Relaxed surfaces of PdGa15O17F15 (P2)

Miller indices refer to the conventional cell with roughly a = 6.7 Å, b = 6.6 Å, c = 11.6 Å, beta = 89.8°. A slab's termination, or an adsorbate's site, needn't be the most stable one. Unless it was free, the lattice is the bulk crystal's, which may come from another functional.

A (100) slab (30 F, 30 Ga, 34 O and 2 Pd atoms), relaxed in r2SCAN+rVV10 with the first 40 atoms held:
96
Lattice="6.5221 0 0 0 11.5788 0 0 0 27.1944" pbc="T T F"
Ga 0.011 4.342 11.519
Ga 0.004 10.118 11.565
F 1.351 2.887 11.879
Ga 3.541 2.884 11.895
O 5.426 2.886 11.867
O 1.123 5.78 11.908
Ga 3.007 5.78 11.908
F 5.183 5.78 11.908
F 1.351 8.672 11.937
Ga 3.541 8.675 11.921
O 5.426 8.673 11.949
O 1.112 11.569 11.908
Ga 3.007 11.569 11.908
F 5.188 11.569 11.908
Ga 0.004 1.441 12.251
Ga 0.011 7.217 12.297
O 3.27 4.325 13.071
O 3.272 10.121 13.073
F 3.281 1.45 13.233
F 3.268 7.217 13.244
F 6.496 4.349 13.95
F 6.494 10.114 13.999
O 6.476 1.524 14.1
O 6.501 7.205 14.147
Ga 3.258 4.314 14.93
Ga 3.188 10.16 14.939
Ga 0.257 2.939 15.281
O 2.123 2.9 15.324
F 4.586 2.882 15.321
F 1.896 5.77 15.313
O 4.356 5.77 15.313
Ga 6.225 5.77 15.313
Ga 0.257 8.6 15.345
O 2.123 8.64 15.302
F 4.586 8.658 15.305
O 1.935 11.559 15.313
O 4.443 11.559 15.313
Pd 6.465 11.559 15.313
Ga 3.188 1.38 15.687
Ga 3.258 7.226 15.697
F 6.492 4.409 7.148
F 6.503 10.189 7.214
O 6.447 1.533 7.305
O 6.494 7.262 7.396
O 2.203 8.68 8.35
O 4.43 0.034 8.447
O 2.159 2.948 8.362
Ga 0.236 2.985 8.36
O 4.322 5.815 8.373
O 1.952 0.041 8.482
Pd 6.482 0.047 8.511
Ga 6.257 5.84 8.451
Ga 0.274 8.633 8.479
F 4.554 2.926 8.613
Ga 3.252 4.369 8.57
F 1.928 5.806 8.646
F 4.581 8.753 8.65
Ga 3.2 10.211 8.552
Ga 3.184 1.43 8.867
Ga 3.29 7.283 8.891
O 6.5 4.362 9.651
O 0.083 10.009 9.731
F 0.017 1.475 9.863
F 6.501 7.206 9.993
F 3.269 4.346 10.537
F 3.271 10.123 10.549
O 3.26 1.449 10.732
O 3.274 7.236 10.741
O 6.498 4.343 16.487
O 6.476 10 16.536
F 6.48 1.491 16.673
F 6.492 7.188 16.709
F 3.262 4.337 17.252
F 3.308 10.073 17.267
O 3.293 1.431 17.556
O 3.273 7.212 17.554
Ga 0.004 4.32 18.332
Ga 6.521 10.099 18.376
Ga 0 1.428 18.646
F 1.328 2.861 18.556
F 5.197 5.774 18.625
F 1.326 8.634 18.602
F 5.205 11.564 18.631
Ga 6.52 7.206 18.689
Ga 3.513 2.878 18.772
Ga 3.018 5.751 18.769
Ga 3.509 8.675 18.777
Ga 3.026 11.547 18.756
O 1.073 11.559 18.808
O 5.464 2.88 18.866
O 1.07 5.759 18.854
O 5.46 8.657 18.909
O 3.256 4.312 19.813
O 3.239 10.114 19.815
F 3.248 1.423 20.018
F 3.252 7.211 20.017

A (111) slab (45 F, 45 Ga, 51 O and 3 Pd atoms), relaxed in r2SCAN+rVV10 with the first 52 atoms held:
144
Lattice="9.4298 0 0 4.5349 12.4916 0 0 0 27.3761" pbc="T T F"
O 8.607 9.625 11.506
O 6.225 11.306 11.457
O 10.892 11.288 11.504
O 3.886 9.685 11.611
Ga 9.247 7.922 11.932
F 3.398 4.841 11.999
F 8.13 4.848 11.982
O 5.563 6.402 12.012
O 10.301 6.391 11.986
Ga 4.53 7.971 11.983
Ga 2.742 3.042 12.61
Ga 7.463 3.03 12.59
F 8.527 12.415 12.581
F 13.201 12.417 12.612
F 1.552 1.425 12.728
F 6.258 1.446 12.689
Ga 4.914 10.793 12.726
Pd 9.493 10.74 12.857
Ga 2.186 5.909 13.196
Ga 6.915 5.928 13.197
O 7.987 7.442 13.223
O 3.206 7.466 13.226
F 5.679 9.02 13.207
F 10.419 9.049 13.173
O 1.694 4.174 13.648
O 6.429 4.181 13.629
O 8.796 2.549 13.792
O 4.1 2.577 13.778
Ga 9.456 0.833 14.183
Ga 4.77 0.895 14.204
O 8.116 10.2 14.191
F 12.836 10.202 14.186
O 5.576 11.757 14.195
O 10.365 11.848 14.223
F 3.967 5.274 14.725
Ga 7.516 8.466 14.741
F 8.679 5.274 14.77
Ga 12.155 8.405 14.754
Ga 5.136 3.675 14.88
Ga 9.821 3.663 14.909
F 6.281 6.792 14.877
F 10.952 6.799 14.872
Ga 6.982 11.254 15.318
O 3.448 0.364 15.411
F 1.173 1.911 15.397
F 5.93 1.928 15.398
Ga 11.666 11.273 15.409
O 8.172 0.317 15.463
O 11.144 9.539 15.824
O 4.095 7.858 15.872
O 6.381 9.52 15.87
O 8.805 7.918 15.977
O 13.29 11.303 7.118
O 8.891 11.477 7.148
O 5.493 8.352 7.267
O 10.154 8.381 7.382
F 3.039 6.44 7.48
F 7.78 6.457 7.472
Ga 4.367 9.625 7.676
F 1.593 3.538 7.831
F 6.327 3.548 7.815
Ga 9.221 9.819 7.779
F 8.443 1.583 8.239
F 3.798 1.689 8.253
Ga 2.529 4.912 8.406
Ga 7.231 4.935 8.406
Ga 4.774 0.036 8.508
Ga 6.643 7.764 8.512
Ga 11.29 7.736 8.603
Pd 4.497 12.374 8.56
O 7.771 9.238 8.842
O 12.526 9.11 8.889
F 5.553 10.766 8.917
F 10.33 10.779 9.105
O 8.661 4.321 9.337
O 6.126 6.113 9.253
O 10.837 6.061 9.274
O 3.954 4.329 9.366
O 5.675 1.1 9.722
O 0.93 1.158 9.793
Ga 4.518 2.596 9.791
Ga 9.2 2.602 9.783
F 7.921 11.985 9.814
O 12.704 11.91 9.978
F 8.455 6.998 10.396
Ga 7.185 10.088 10.409
Ga 11.955 10.133 10.399
Ga 9.623 5.448 10.535
Ga 4.914 5.492 10.527
F 3.725 7.002 10.452
F 6 8.579 10.456
F 10.757 8.553 10.502
F 5.736 3.709 10.912
F 10.443 3.695 10.93
Ga 6.956 0.515 10.998
Ga 2.16 0.561 11.041
O 3.271 2.076 11.091
O 7.953 2.12 11.058
O 5.803 4.626 16.34
Ga 4.717 6.157 16.3
F 3.617 3.044 16.435
O 10.469 4.638 16.365
Ga 9.403 6.2 16.368
F 8.324 3.029 16.481
Ga 2.874 1.19 16.957
Ga 7.594 1.197 16.988
F 3.927 10.638 17.015
F 8.606 10.656 17.014
F 6.211 12.208 16.975
F 10.928 12.183 17.024
Ga 9.761 9.125 17.066
Pd 4.963 9.018 17.232
F 10.635 7.239 17.527
F 5.934 7.262 17.522
Ga 7.046 4.126 17.624
Ga 2.344 4.165 17.591
O 3.528 5.614 17.644
O 8.19 5.63 17.714
O 1.918 2.408 18.057
O 6.583 2.377 18.062
O 4.104 0.615 18.211
O 8.847 0.641 18.221
F 8.313 8.387 18.4
O 3.625 8.389 18.483
O 10.453 10.016 18.562
O 5.799 10.131 18.64
Ga 2.647 6.766 18.847
Ga 7.286 6.679 18.942
Ga 9.239 11.42 18.861
Ga 4.544 11.506 18.993
Ga 5.208 1.764 19.101
Ga 9.935 1.853 19.051
F 11.113 5.071 19.139
F 6.306 5.034 19.156
F 8.971 3.203 19.613
Ga 11.892 9.418 19.624
Ga 7.157 9.396 19.727
F 4.344 3.08 19.848
F 5.846 0.227 19.918
F 1.107 0.358 19.992
O 8.115 10.808 20.125
O 12.786 10.863 20.143
O 11.464 7.745 20.225
O 6.757 7.725 20.262

A (111) slab (45 F, 45 Ga, 51 O and 3 Pd atoms), relaxed in r2SCAN+rVV10 with the first 52 atoms held:
144
Lattice="9.4298 0 0 4.5349 12.4916 0 0 0 27.249" pbc="T T F"
O 6.021 7.717 11.357
O 10.716 7.709 11.377
O 3.693 6.112 11.506
O 8.389 6.085 11.521
O 3.173 1.243 11.92
F 7.893 1.245 11.915
O 10.063 2.8 11.924
Ga 4.363 4.43 11.932
Ga 9.048 4.369 11.912
O 5.423 2.891 11.952
F 3.56 8.81 12.454
F 8.271 8.809 12.499
Ga 11.747 11.94 12.483
Ga 7.108 12.002 12.47
Ga 4.728 7.21 12.609
Ga 9.414 7.199 12.637
F 5.873 10.327 12.606
F 10.544 10.334 12.601
Ga 2.039 2.298 13.047
Ga 6.723 2.317 13.138
O 3.041 3.899 13.14
F 10.195 5.446 13.125
F 5.522 5.464 13.127
O 7.765 3.852 13.192
O 1.438 0.564 13.599
O 6.201 0.582 13.552
O 13.118 11.393 13.601
O 8.397 11.453 13.706
Ga 4.328 9.69 14.026
F 3.212 6.616 14.077
F 7.909 6.609 14.094
O 5.383 8.159 14.081
O 10.074 8.17 14.107
Ga 9.041 9.739 14.078
F 3.747 1.693 14.707
F 8.504 1.691 14.676
Ga 2.544 4.798 14.685
Ga 7.253 4.81 14.705
Ga 4.89 0.069 14.821
F 1.339 3.214 14.784
F 6.063 3.193 14.823
Pd 0.04 0.016 14.952
Ga 6.697 7.676 15.291
Ga 11.426 7.696 15.292
O 7.717 9.234 15.321
O 12.498 9.21 15.318
F 5.5 10.816 15.268
F 10.19 10.787 15.302
O 6.205 5.941 15.743
O 10.94 5.949 15.724
O 3.878 4.317 15.887
O 8.611 4.344 15.872
O 8.695 7.805 7.038
O 3.963 7.846 7.085
O 5.203 4.742 7.306
O 9.98 4.755 7.268
O 7.457 2.746 7.422
F 2.825 2.827 7.367
Ga 4.307 6.195 7.728
Ga 8.99 6.154 7.698
F 5.874 12.413 7.73
F 8.147 10.509 8.09
F 10.542 12.272 8.148
F 12.863 10.562 8.164
Ga 2.261 1.307 8.291
Ga 6.517 4.05 8.331
Ga 6.998 1.274 8.368
Ga 4.399 8.918 8.424
Ga 9.109 8.857 8.397
Ga 1.738 4.141 8.456
O 2.898 5.576 8.804
O 7.583 5.571 8.768
F 10.155 7.143 9
F 5.446 7.18 9.004
O 3.699 0.67 9.197
O 1.239 2.498 9.208
O 8.461 0.706 9.323
O 5.863 2.43 9.302
O 10.018 9.934 9.597
O 5.31 9.983 9.637
Ga 8.879 11.447 9.585
F 7.776 8.343 9.732
Ga 13.577 11.481 9.709
F 3.052 8.365 9.757
Ga 6.98 6.452 10.324
Ga 11.696 6.48 10.341
Ga 9.417 1.885 10.445
F 8.236 3.419 10.381
F 3.572 3.452 10.351
F 10.553 4.946 10.443
F 5.818 4.973 10.492
Pd 4.547 1.801 10.596
F 0.816 0.067 10.855
F 5.511 0.089 10.853
Ga 11.226 9.425 10.931
Ga 6.562 9.445 10.951
O 7.652 10.957 10.951
O 12.274 10.976 10.97
O 5.528 1.037 16.284
O 0.946 1.11 16.334
Ga 4.481 2.602 16.268
Ga 9.311 2.66 16.277
F 7.862 11.889 16.283
O 12.643 11.953 16.327
Ga 7.116 10.112 16.834
Ga 12.004 10.182 16.816
Ga 9.576 5.542 16.945
F 3.669 7.05 16.908
F 8.438 7.112 16.901
F 5.948 8.58 16.89
F 10.683 8.691 16.871
Ga 4.83 5.525 16.975
Ga 6.957 0.595 17.371
F 5.72 3.67 17.46
F 10.448 3.709 17.49
Ga 2.261 0.497 17.601
O 3.254 2.111 17.593
O 8.048 2.124 17.573
O 6.105 11.266 17.902
O 3.706 9.504 18.125
O 11.095 11.365 18.085
F 8.09 4.873 18.249
F 3.413 4.813 18.31
O 8.197 9.484 18.289
O 5.527 6.424 18.476
O 10.283 6.385 18.455
Ga 9.067 7.779 18.732
F 8.437 12.361 18.73
Ga 7.066 3.106 18.803
Ga 4.295 7.83 18.769
Ga 2.34 3.091 18.85
Pd 9.484 10.734 18.936
F 6.198 1.436 19.014
Ga 4.809 10.644 19.026
F 1.466 1.406 19.123
F 10.347 9.044 19.459
Ga 2.21 5.793 19.596
Ga 6.905 5.819 19.571
F 5.472 9.076 19.803
O 3.187 7.188 20.03
O 7.93 7.198 19.994
F 13.533 11.877 20.018
O 1.869 4.13 20.198
O 6.609 4.144 20.163

A (001) slab (15 F, 15 Ga, 17 O and 1 Pd atoms), relaxed in r2SCAN+rVV10 with the first 24 atoms held:
48
Lattice="6.5221 0 0 0 6.8105 0 0 0 24.5045" pbc="T T F"
F 3.281 2.085 10.143
Ga 0.004 3.066 10.132
O 3.272 4.575 10.125
F 6.494 5.501 10.129
Ga 3.188 6.441 10.08
O 6.476 1.218 10.219
Ga 0.257 0.04 11.639
F 4.586 0 11.581
F 1.351 3.443 11.576
Ga 3.541 3.427 11.574
O 5.426 3.455 11.576
O 2.123 6.808 11.599
Ga 3.258 0.396 13.012
F 6.496 1.375 13.045
O 3.27 2.255 13.018
Ga 0.011 3.807 13.031
F 3.268 4.754 13.028
O 6.501 5.657 13.037
F 1.896 0.017 14.469
O 4.356 0.017 14.469
Ga 6.225 0.017 14.469
O 1.123 3.422 14.469
Ga 3.007 3.422 14.469
F 5.183 3.422 14.469
O 6.257 5.673 7.047
O 3.211 2.37 7.099
F 2.836 4.858 7.118
F 6.342 1.414 7.327
Ga 3.102 0.728 7.591
Ga 1.049 4.666 7.582
Pd 6.348 0.064 8.622
Ga 3.29 3.411 8.639
O 1.815 6.661 8.59
O 4.371 0.011 8.684
O 1.296 3.405 8.799
F 5.205 3.406 8.768
O 0.021 1.197 15.881
F 3.325 2.116 15.898
Ga 6.49 3.04 15.883
O 3.303 4.604 15.886
F 0.041 5.517 15.891
Ga 3.2 6.445 15.881
Ga 0.584 0.059 17.265
Ga 3.876 3.472 17.269
O 5.638 3.406 17.393
O 2.345 6.809 17.389
F 2.567 3.273 18.381
F 5.787 6.669 18.364

A (012) slab (45 F, 45 Ga, 51 O and 3 Pd atoms), relaxed in r2SCAN+rVV10 with the first 84 atoms held:
144
Lattice="6.8105 0 0 0.0331 17.4419 0 0 0 29.4681" pbc="T T F"
Ga 3.066 0.961 11.51
F 5.501 0.983 11.487
O 1.218 1.057 11.542
Ga 0.396 5.318 11.495
O 2.255 5.312 11.507
F 4.754 5.32 11.513
O 1.186 9.687 11.478
Ga 3.037 9.668 11.504
F 5.468 9.686 11.47
O 2.269 14.036 11.513
F 4.759 14.017 11.506
Ga 0.403 14.128 11.49
F 0.017 7.303 11.68
O 0.033 15.995 11.706
O 3.455 2.743 11.859
O 3.389 11.462 11.858
Ga 3.422 6.472 12.418
Ga 3.438 15.193 12.418
Ga 6.803 10.408 12.709
Ga 0.04 1.772 12.805
O 0.017 5.463 13.313
O 0.033 14.119 13.371
F 3.443 0.913 13.485
F 3.401 9.631 13.482
F 1.343 11.623 13.649
O 5.626 11.577 13.569
Ga 6.474 15.988 13.585
F 1.375 2.917 13.669
Ga 3.807 2.88 13.683
O 5.657 2.909 13.667
F 2.09 7.234 13.669
O 4.589 7.239 13.678
Ga 6.448 7.252 13.674
Ga 3.777 11.597 13.668
F 2.118 15.959 13.694
O 4.608 15.954 13.674
F 3.422 4.845 13.862
F 3.438 13.562 13.866
O 6.808 0.35 14.015
O 0.035 9.038 13.978
Ga 0.017 4.065 14.554
Pd 0.033 12.607 14.713
Ga 3.417 7.995 14.938
Ga 3.46 16.715 14.937
O 3.422 3.003 15.497
O 3.438 11.732 15.49
F 0.033 7.208 15.626
F 0.033 15.938 15.636
Ga 0.396 0.44 15.824
O 2.255 0.434 15.837
F 4.754 0.443 15.843
O 1.186 4.809 15.808
Ga 3.037 4.79 15.834
F 5.468 4.808 15.799
F 4.759 9.139 15.836
O 2.269 9.158 15.843
Ga 0.403 9.251 15.82
Ga 3.099 13.525 15.84
F 5.534 13.547 15.816
O 1.251 13.621 15.872
F 0.017 2.425 16.01
O 0.033 11.117 16.036
O 3.389 6.584 16.187
O 3.488 15.307 16.189
Ga 3.422 1.595 16.747
Ga 3.438 10.315 16.748
Ga 6.803 5.53 17.039
Ga 0.073 14.336 17.135
O 0.017 0.586 17.643
O 0.033 9.242 17.701
F 3.401 4.753 17.811
F 3.476 13.477 17.814
O 5.626 6.699 17.899
Ga 6.474 11.11 17.915
F 2.09 2.356 17.998
O 4.589 2.361 18.008
Ga 6.448 2.374 18.003
F 1.343 6.746 17.979
Ga 3.777 6.72 17.998
F 2.118 11.081 18.024
O 4.608 11.076 18.004
Ga 3.84 15.445 18.012
F 1.408 15.481 17.998
O 5.69 15.473 17.996
F 0.137 15.052 6.787
F 0.161 6.33 6.922
F 3.229 15.201 8.464
Ga 6.791 15.265 8.48
Ga 0.018 6.663 8.605
F 3.462 6.291 8.764
O 0.091 10.684 8.946
O 6.702 1.535 9.075
F 1.35 7.904 9.208
O 5.694 7.992 9.204
O 4.345 12.488 9.227
F 1.284 16.55 9.229
O 5.601 16.502 9.16
O 4.69 3.584 9.365
Ga 6.09 12.156 9.437
Ga 3.788 16.553 9.417
F 3.343 0.916 9.509
Ga 6.497 3.312 9.526
Ga 3.9 7.827 9.502
F 3.387 9.644 9.524
F 1.847 3.386 9.568
O 0.146 13.849 9.587
O 0.029 5.203 9.673
Ga 0.084 9.235 10.008
Pd 6.794 0.086 10.365
Ga 3.339 4.076 10.51
Ga 3.436 12.873 10.674
O 3.439 16.604 11.218
O 3.432 7.896 11.254
F 6.8 3.384 11.437
F 6.774 12.177 11.351
F 3.407 8.659 18.14
F 3.384 17.342 18.145
O 6.779 4.151 18.229
O 0.025 12.92 18.29
Ga 0.064 16.642 18.834
Pd 6.694 7.834 19.134
Ga 3.541 11.606 19.43
Ga 3.417 2.877 19.48
O 3.36 6.932 19.866
O 3.517 15.612 19.869
F 6.69 2.33 19.965
Ga 2.794 8.783 20.006
F 6.792 11.1 19.956
Ga 6.711 4.211 20.054
Ga 0.487 12.879 20.053
Ga 2.696 17.35 20.085
O 2.033 4.028 20.212
Ga 2.015 5.805 20.201
O 2.312 12.802 20.244
F 4.815 4.087 20.293
F 4.77 12.936 20.267
O 0.953 17.014 20.294
O 1.047 8.58 20.408
O 3.443 1.409 20.541
O 0.23 6.009 20.471
O 3.64 10.193 20.569
Ga 3.412 14.118 20.914
F 0.079 14.267 21.033
F 3.494 14.441 22.604

A (10-2) slab (45 F, 45 Ga, 51 O and 3 Pd atoms), relaxed in r2SCAN+rVV10 with the first 48 atoms held:
144
Lattice="6.5221 0 0 0 17.9025 0 0 0 27.063" pbc="T T F"
Ga 0.004 15.986 11.545
Ga 0.011 6.991 11.564
O 6.476 10.784 12.034
O 6.501 1.939 12.085
F 3.268 6.27 12.179
F 3.281 15.244 12.188
F 1.896 3.757 12.42
O 4.356 3.757 12.42
Ga 6.225 3.757 12.42
F 1.351 8.209 12.438
Ga 3.541 8.223 12.43
O 5.426 8.2 12.446
O 1.935 12.708 12.42
O 4.443 12.708 12.42
Pd 6.465 12.708 12.42
F 1.351 17.208 12.403
Ga 3.541 17.194 12.411
O 5.426 17.216 12.395
F 3.268 1.244 12.662
F 3.281 10.172 12.653
O 6.501 5.575 12.756
O 6.476 14.633 12.807
Ga 0.011 0.523 13.277
Ga 0.004 9.43 13.296
Ga 3.188 13.332 13.727
Ga 3.258 4.41 13.777
O 3.272 8.285 14.277
O 3.27 17.234 14.271
F 6.496 3.642 14.386
F 6.494 12.647 14.373
O 1.123 1.16 14.623
Ga 3.007 1.16 14.623
F 5.183 1.16 14.623
Ga 0.257 5.57 14.595
O 2.123 5.628 14.597
F 4.586 5.637 14.613
O 1.112 10.111 14.623
Ga 3.007 10.111 14.623
F 5.188 10.111 14.623
O 2.123 14.595 14.649
F 4.586 14.585 14.633
Ga 0.257 14.653 14.651
F 6.494 7.576 14.873
F 6.496 16.58 14.86
O 3.27 2.989 14.975
O 3.272 11.938 14.968
Ga 3.188 6.89 15.518
Ga 3.258 15.812 15.469
F 4.495 12.41 6.776
O 6.411 16.326 7.18
F 4.174 3.213 7.262
O 5.769 7.799 7.322
F 1.766 13.007 7.297
Ga 0.038 12.496 7.591
Pd 6.467 0.275 7.674
F 1.907 4.442 7.661
Ga 5.347 9.405 7.873
O 3.705 10.006 7.883
O 1.792 0.119 7.989
O 4.618 0.278 8.053
O 5.8 5.195 8.088
Ga 3.798 13.469 8.11
F 3.244 15.252 8.147
Ga 3.949 4.682 8.188
O 0.003 10.845 8.21
O 5.685 13.875 8.248
F 3.365 6.463 8.286
Ga 0.381 3.835 8.409
F 1.536 8.358 8.376
O 0.054 2.116 8.512
Ga 0.018 6.883 8.631
Ga 6.486 15.471 8.724
Ga 3.176 0.565 9.204
Ga 2.744 9.436 9.265
O 3.234 13.45 9.848
O 3.345 4.565 9.938
F 6.074 8.992 9.861
O 1.088 6.488 10.123
O 2.189 1.887 10.171
Ga 2.987 6.398 10.222
F 5.168 6.563 10.249
Ga 0.086 10.788 10.188
O 1.968 10.841 10.164
F 4.6 11.084 10.207
O 1.099 15.321 10.159
Ga 2.977 15.307 10.197
F 5.15 15.479 10.188
F 0.103 17.725 10.221
Ga 0.31 1.659 10.303
F 4.648 1.93 10.258
F 0.16 3.874 10.399
F 0.005 12.776 10.481
O 3.235 17.135 10.525
O 3.238 8.223 10.574
Ga 3.298 3.061 11.063
Ga 3.163 12.025 11.114
Ga 0.08 1.821 16.007
Ga 0.023 10.829 15.995
O 6.464 5.587 16.458
O 6.517 14.636 16.502
F 3.502 1.093 16.737
F 1.498 2.76 16.843
Ga 3.605 3.125 16.77
O 1.864 7.48 16.78
F 3.473 10.123 16.827
F 1.465 11.773 16.779
O 5.368 12.064 16.787
Ga 3.491 12.179 16.752
F 1.899 16.311 16.794
O 5.486 3.027 16.851
O 4.345 7.432 16.937
Pd 6.406 7.5 16.853
O 4.338 16.335 16.917
Ga 6.221 16.442 16.855
F 3.093 4.914 17.045
F 2.923 13.928 17.093
O 0.064 0.349 17.16
O 6.439 9.472 17.278
Ga 6.111 13.412 17.828
Ga 6.361 4.334 17.876
Ga 2.978 7.398 18.299
Ga 3.239 15.971 18.372
O 3.465 2.9 18.669
O 3.417 12.016 18.716
F 4.86 14.409 18.698
Ga 3.548 1.152 18.828
F 4.929 4.953 18.822
F 6.502 7.449 18.811
Ga 3.432 10.25 18.803
F 0.058 16.367 18.808
Ga 0.637 0.234 18.923
O 2.24 8.98 19.035
O 2.515 17.628 18.968
O 1.059 4.289 19.128
Ga 2.811 4.637 19.084
Ga 0.373 9.36 19.086
O 0.587 12.716 19.121
Ga 2.215 13.359 19.201
F 4.9 9.441 19.45
F 5.151 0.572 19.452
O 2.95 6.314 19.678
O 2.527 15.011 19.677
F 1.036 1.572 19.978
F 0.532 10.263 20.565

A (102) slab (45 F, 45 Ga, 51 O and 3 Pd atoms), relaxed in r2SCAN+rVV10 with the first 48 atoms held:
144
Lattice="6.5221 0 0 0 17.8521 0 0 0 27.0713" pbc="T T F"
Ga 3.258 4.976 11.557
Ga 3.188 13.858 11.594
O 3.27 1.097 12.073
O 3.272 10.03 12.07
F 6.496 5.7 12.217
F 6.494 14.605 12.166
F 1.896 3.742 12.42
O 4.356 3.742 12.42
Ga 6.225 3.742 12.42
F 1.351 8.226 12.44
Ga 3.541 8.216 12.428
O 5.426 8.236 12.448
O 1.935 12.668 12.42
O 4.443 12.668 12.42
Pd 6.465 12.668 12.42
F 1.351 17.11 12.399
Ga 3.541 17.121 12.412
O 5.426 17.101 12.392
F 6.496 1.784 12.623
F 6.494 10.732 12.674
O 3.27 6.387 12.767
O 3.272 15.307 12.77
Ga 3.188 11.479 13.246
Ga 3.258 2.509 13.283
Ga 0.004 16.46 13.743
Ga 0.011 7.56 13.783
O 6.501 3.704 14.268
F 3.268 8.283 14.396
O 6.476 12.596 14.382
F 3.281 17.214 14.372
Ga 0.257 1.888 14.559
O 2.123 1.895 14.617
F 4.586 1.881 14.629
O 1.123 6.334 14.629
Ga 3.007 6.334 14.629
F 5.183 6.334 14.629
O 2.123 10.773 14.64
F 4.586 10.787 14.628
O 1.112 15.26 14.629
Ga 3.007 15.26 14.629
F 5.188 15.26 14.629
Ga 0.257 10.78 14.698
O 6.476 0.072 14.876
F 3.268 4.386 14.862
F 3.281 13.306 14.886
O 6.501 8.964 14.989
Ga 0.011 5.108 15.474
Ga 0.004 14.06 15.514
F 6.034 17.552 6.798
O 3.649 4.524 7.434
O 3.482 13.4 7.358
O 4.879 7.395 7.572
F 1.715 16.49 7.681
F 0.186 9.361 7.794
O 5.704 2.304 7.851
O 2.154 7.069 7.918
O 5.426 11.543 7.865
Ga 4.059 2.895 7.967
Pd 0.183 7.47 7.983
Ga 3.636 11.72 7.969
O 4.323 16.017 8.048
Ga 6.213 16.336 8.031
F 0.053 14.495 8.146
F 1.587 11.895 8.185
Ga 3.224 17.384 8.164
O 3.093 1.272 8.327
F 0.179 5.468 8.283
Ga 3.513 8.198 8.342
F 1.571 3.416 8.41
Ga 2.391 5.257 8.442
O 3.155 9.945 8.449
Ga 3.446 14.501 8.711
Ga 0.119 11.268 9.124
Ga 0.191 2.496 9.278
O 0.053 7.444 9.93
O 0.052 16.353 9.854
F 3.564 3.107 9.99
F 3.421 12.031 9.992
Ga 0.338 14.49 10.075
O 2.214 14.512 10.105
F 5.099 0.928 10.188
O 1.116 1.182 10.205
O 2.017 5.427 10.245
F 5.136 9.952 10.22
F 4.653 14.463 10.24
F 3.102 17.176 10.203
Ga 2.985 1.345 10.277
Ga 0.086 5.584 10.301
O 1.083 10.141 10.29
Ga 2.93 10.232 10.296
F 4.624 5.671 10.35
F 3.28 8.125 10.354
O 6.518 12.705 10.427
O 6.392 3.751 10.577
Ga 6.507 17.793 11.029
Ga 6.483 8.941 11.091
Ga 3.185 1.196 15.994
Ga 3.263 10.19 15.958
O 3.246 6.278 16.493
O 3.222 15.234 16.494
F 6.32 1.967 16.576
F 6.299 10.883 16.611
F 1.409 4.348 16.72
Pd 6.343 0.043 16.832
Ga 3.635 4.473 16.767
Ga 6.058 8.952 16.813
F 1.391 13.314 16.759
Ga 3.613 13.44 16.798
O 4.34 17.791 16.846
O 5.509 4.536 16.908
F 0.048 7.054 16.915
O 4.215 8.883 16.878
O 5.487 13.515 16.945
O 1.813 0.291 17.003
F 1.755 9.415 16.975
F 0.03 15.966 16.997
O 3.5 2.65 17.088
O 3.48 11.61 17.105
Ga 3.414 16.471 17.842
Ga 3.445 7.482 17.85
Ga 0.134 3.899 18.359
Ga 0.084 12.827 18.375
F 3.259 4.667 18.707
O 6.32 8.872 18.699
F 3.23 13.6 18.739
Ga 0.289 6.987 18.838
O 6.33 17.816 18.836
Ga 1.549 0.669 18.91
Ga 3.293 2.82 18.91
F 4.778 6.852 18.922
Ga 1.457 9.624 18.932
Ga 3.256 11.754 18.926
F 4.764 15.809 18.913
O 1.39 2.553 18.975
O 2.065 7.808 18.991
O 1.349 11.489 18.972
Ga 0.284 15.909 18.982
O 2.08 16.669 19.114
F 5.156 2.996 19.274
F 5.12 11.907 19.292
O 0.496 5.329 19.377
O 0.44 14.225 19.442
F 3.303 1.118 19.684
F 3.227 10.06 19.713
